Relaxed structures: Al0.0625Ga0.9375As0.5Sb0.5/In0.0625Al0.9375As on InP(110)

Each layer is strained to the substrate's lattice, and an alloy is one quasirandom cell.

A superlattice of the two layers (Al32As48Ga30In2Sb16), relaxed in r2SCAN:
128
Lattice="8.3226 0 0 0 11.77 0 0 0 32.4587" pbc="T T T"
Al 0.112 0.021 0.948
Ga 4.055 11.761 0.947
Sb 6.26 4.464 1.002
Ga 4.162 6.014 0.967
As 2.061 10.284 1.011
Sb 6.253 10.296 1.047
Sb 2.068 4.461 1.05
Ga 0.005 6.079 1.079
Sb 4.115 1.443 3.135
Ga 6.237 2.958 3.131
Ga 1.998 8.957 3.142
Sb 0.043 1.457 3.174
As 0.04 7.446 3.167
Sb 4.14 7.429 3.18
Ga 2.081 3.089 3.289
Ga 6.346 8.861 3.258
Sb 6.266 4.483 5.245
Ga 0.089 6.024 5.226
As 2.049 10.271 5.249
Ga 4.162 11.587 5.2
As 2.039 4.51 5.284
Ga 4.055 5.914 5.335
As 6.28 10.269 5.269
Ga 0.008 11.698 5.314
Sb 4.137 1.447 7.25
Ga 1.982 2.976 7.211
Ga 6.243 8.768 7.222
As 0.047 1.448 7.257
Ga 6.361 2.864 7.295
As 0.023 7.434 7.275
As 4.133 7.433 7.265
Ga 2.073 8.843 7.286
Al 0.12 0.021 9.25
Ga 4.161 6.018 9.269
As 2.041 10.266 9.338
Sb 2.054 4.488 9.378
Sb 6.275 4.482 9.357
Ga 0.006 6.111 9.382
Sb 6.263 10.287 9.374
Ga 4.037 11.692 9.367
Sb 0.041 1.443 11.476
Sb 4.117 1.43 11.503
Ga 6.239 2.948 11.474
Sb 4.137 7.441 11.487
As 0.036 7.45 11.484
Ga 1.984 8.955 11.463
Ga 2.078 3.074 11.609
Ga 6.35 8.864 11.595
Ga 0.083 6.025 13.522
As 2.041 4.51 13.602
Sb 6.261 4.494 13.567
Ga 4.057 5.915 13.623
As 2.046 10.26 13.584
As 6.278 10.26 13.626
Ga 4.161 11.591 13.575
Ga 0.004 11.713 13.639
As 0.019 1.536 15.531
Sb 4.146 1.455 15.625
Ga 2.003 3.021 15.576
As 4.143 7.346 15.613
As 0.013 7.374 15.602
Ga 2.091 8.777 15.586
Ga 6.228 8.754 15.588
Ga 6.326 2.945 15.666
As 2.065 4.441 17.607
As 6.256 4.44 17.638
Al 4.158 5.848 17.592
Al 0.001 5.871 17.599
As 2.16 10.18 17.622
As 6.16 10.18 17.611
In 0.004 11.706 17.608
Al 4.154 11.638 17.729
As 4.162 1.471 19.623
Al 2.09 2.926 19.584
Al 6.232 2.932 19.608
As 4.163 7.322 19.595
As 8.32 7.345 19.596
Al 2.088 8.741 19.611
Al 6.233 8.75 19.606
As 8.321 1.556 19.67
As 2.091 4.425 21.554
As 6.23 4.428 21.573
Al -0.001 5.84 21.566
Al 4.161 5.836 21.561
As 2.08 10.297 21.56
As 6.243 10.299 21.555
Al 0.001 11.743 21.56
Al 4.16 11.735 21.587
As 0 1.545 23.457
Al 2.092 2.923 23.521
Al 6.23 2.921 23.531
As 4.16 7.33 23.522
As 0.001 7.352 23.539
Al 2.095 8.766 23.521
Al 6.227 8.763 23.51
As 4.16 1.467 23.557
As 2.08 4.414 25.504
As 6.242 4.416 25.507
Al 0 5.848 25.519
Al 4.161 5.842 25.51
As 2.182 10.2 25.526
As 6.139 10.202 25.507
In 0 11.706 25.529
Al 4.16 11.724 25.522
As 4.163 1.476 27.484
Al 2.093 2.929 27.49
Al 6.229 2.936 27.492
As 4.163 7.311 27.51
As 8.321 7.34 27.51
Al 2.098 8.747 27.518
Al 6.225 8.752 27.495
As 8.321 1.56 27.596
As 6.243 10.302 29.428
Al 4.159 11.721 29.439
As 2.087 4.423 29.461
As 6.235 4.421 29.467
Al 0.006 5.838 29.496
Al 4.154 5.836 29.49
As 2.081 10.301 29.457
Al 0.004 11.72 29.464
As 4.146 1.448 31.401
As 0.018 1.453 31.415
Al 6.248 2.838 31.369
Al 2.078 2.86 31.371
As 0.016 7.396 31.437
As 4.142 7.409 31.398
Al 6.244 8.752 31.361
Al 2.075 8.827 31.453
